Relaxed structures from a DFT study of gaseous AlMe3(C2H4); name: (ethylene)trimethylaluminium

They can include metastable forms and fragments. An ion may have rearranged or come apart. Learned potentials proposed many of the starting structures.

The neutral form of AlMe3(C2H4) (1 Al, 5 C and 13 H atoms, singlet), relaxed in ωB97X-D3(BJ):
19
pbc="F F F"
Al 0.154 0.504 -0.306
C -0.856 1.755 0.826
H -0.531 1.744 1.881
H -0.708 2.79 0.469
H -1.945 1.574 0.81
C -0.588 0 -2.058
H -0.136 -0.921 -2.465
H -1.682 -0.136 -2.049
H -0.375 0.801 -2.789
C 2.105 0.387 -0.074
H 2.584 1.236 -0.597
H 2.536 -0.531 -0.51
H 2.427 0.445 0.979
C 0.049 -1.537 1.362
C -1.04 -1.673 0.593
H 0.054 -0.872 2.232
H 0.968 -2.094 1.158
H -1.053 -2.346 -0.27
H -1.963 -1.125 0.808

The cation of AlMe3(C2H4) (1 Al, 5 C and 13 H atoms, charge +1, doublet), relaxed in ωB97X-D3(BJ):
19
pbc="F F F"
Al 0.217 0.455 0.126
C -1.164 1.669 0.699
H -1.069 1.845 1.786
H -1.075 2.648 0.202
H -2.179 1.284 0.511
C -0.269 0.337 -2.147
H 0.355 -0.516 -2.435
H -1.357 0.211 -2.105
H 0.115 1.342 -2.362
C 2.134 0.271 0.066
H 2.601 1.09 -0.505
H 2.459 -0.682 -0.379
H 2.537 0.316 1.093
C -0.363 -1.535 1.531
C -0.725 -1.849 0.271
H -1.07 -1.068 2.227
H 0.635 -1.779 1.914
H -0.037 -2.376 -0.402
H -1.744 -1.664 -0.089

The anion of AlMe3(C2H4) (1 Al, 5 C and 13 H atoms, charge -1, doublet), relaxed in ωB97X-D3(BJ):
19
pbc="F F F"
Al 0.01 0.362 0.04
C -0.766 1.838 1.182
H -0.508 1.713 2.252
H -0.392 2.834 0.873
H -1.872 1.875 1.117
C -0.534 0.602 -1.885
H -0.112 -0.19 -2.534
H -1.634 0.572 -2.01
H -0.19 1.573 -2.291
C 2.015 0.3 0.234
H 2.486 1.256 -0.066
H 2.464 -0.495 -0.391
H 2.322 0.104 1.28
C -0.253 -2.533 -0.056
C -0.779 -1.419 0.734
H -0.653 -2.727 -1.06
H 0.768 -2.895 0.123
H -1.876 -1.303 0.655
H -0.496 -1.466 1.803

The neutral form of AlMe2(C2H4) (1 Al, 4 C and 10 H atoms, doublet), relaxed in ωB97X-D3(BJ):
15
pbc="F F F"
Al -0.135 -0.239 -0.064
C 0.942 -1.755 -0.663
H 2.019 -1.517 -0.691
H 0.815 -2.629 0
H 0.651 -2.084 -1.676
C -2.079 -0.265 0.116
H -2.479 0.701 0.47
H -2.572 -0.493 -0.845
H -2.41 -1.039 0.831
C 0.874 1.211 1.07
C 0.741 1.656 -0.295
H 0.211 1.626 1.838
H 1.837 0.824 1.419
H -0.021 2.402 -0.547
H 1.605 1.6 -0.966

The cation of AlMe2(C2H4) (1 Al, 4 C and 10 H atoms, charge +1, singlet), relaxed in ωB97X-D3(BJ):
15
pbc="F F F"
Al 0.248 0.095 -0.559
C 1.959 0.898 -0.269
H 2.674 0.162 0.137
H 2.381 1.288 -1.209
H 1.901 1.73 0.453
C -1.03 -0.54 -1.83
H -1.895 0.142 -1.892
H -0.591 -0.611 -2.838
H -1.418 -1.535 -1.554
C -1.145 0.223 1.459
C -0.247 -0.759 1.688
H -0.94 1.26 1.759
H -2.129 0.008 1.026
H 0.71 -0.554 2.181
H -0.478 -1.806 1.447

The anion of AlMe2(C2H4) (1 Al, 4 C and 10 H atoms, charge -1, singlet), relaxed in ωB97X-D3(BJ):
15
pbc="F F F"
Al -0.133 -0.066 -0.066
C -1.946 0.793 -0.013
H -2.347 0.98 -1.028
H -1.91 1.767 0.509
H -2.689 0.165 0.515
C -0.14 -1.84 -1.003
H -0.473 -1.753 -2.055
H 0.871 -2.288 -1.014
H -0.816 -2.567 -0.511
C 1.5 1.037 -0.032
C 1.192 0.314 1.342
H 2.446 0.715 -0.5
H 1.483 2.138 0.03
H 0.993 1.01 2.175
H 1.968 -0.407 1.651
